Relaxed structures: I-42m Cu2CdGeTe4(110) on F-43m BN(110)

1 cell of Cu2CdGeTe4(110) on 6 of BN(110), with [1-1-1] along [1-1-4]; the film is strained by +4.8% and +1.6% in the plane and −2.7% along its normal. The learned potential PET-MAD placed the film on the substrate, for up to three pairs of terminations. DFT then relaxed up to 6 Å on each side of the interface, with the rest of the substrate held and the rest of the film rigid, and the same atoms of each slab alone.

The strained slab of I-42m Cu2CdGeTe4(110) alone (6 Cd, 12 Cu, 6 Ge and 24 Te atoms), relaxed in r2SCAN+rVV10:
48
Lattice="2.5531 7.2211 0 -7.6592 0 0 0 0 40.32" pbc="T T F"
Te -4.577 0.615 7.369
Cu -2.375 0.253 8.27
Te -3.414 4.247 9.345
Ge -2.994 6.875 9.503
Te -0.458 0.497 9.735
Cd -0.962 3.241 10.076
Te -4.267 0.703 11.573
Cu -4.257 3.339 11.592
Cu 0.654 6.909 11.727
Te 0.918 4.332 11.832
Te -0.698 0.643 13.813
Ge -0.537 3.313 13.817
Te -3.108 4.045 13.814
Cd -3.108 6.911 13.814
Te 0.869 4.326 15.823
Cu -4.395 3.309 15.931
Cu 0.712 6.922 15.928
Te -4.239 0.715 16.042
Te -0.555 0.435 18.047
Cd -0.554 3.301 18.047
Te -3.251 4.253 18.045
Ge -3.09 6.924 18.049
Te -4.238 0.715 20.055
Cu -4.394 3.311 20.16
Cu 0.711 6.919 20.163
Te 0.867 4.325 20.275
Te -0.698 0.643 22.278
Ge -0.537 3.313 22.282
Te -3.108 4.045 22.28
Cd -3.108 6.911 22.28
Te 0.869 4.326 24.288
Cu -4.395 3.309 24.396
Cu 0.712 6.922 24.393
Te -4.239 0.715 24.508
Te -0.555 0.435 26.512
Cd -0.554 3.301 26.512
Te -3.251 4.253 26.511
Ge -3.09 6.924 26.515
Te -4.201 0.705 28.518
Cu -4.455 3.285 28.598
Cu 0.829 6.941 28.734
Te 0.838 4.312 28.75
Cd -3.556 6.845 30.247
Te -3.019 4.105 30.604
Ge -0.447 3.257 30.833
Te -0.895 0.656 30.984
Cu -4.951 3.855 32.071
Te 0.507 4.207 32.987
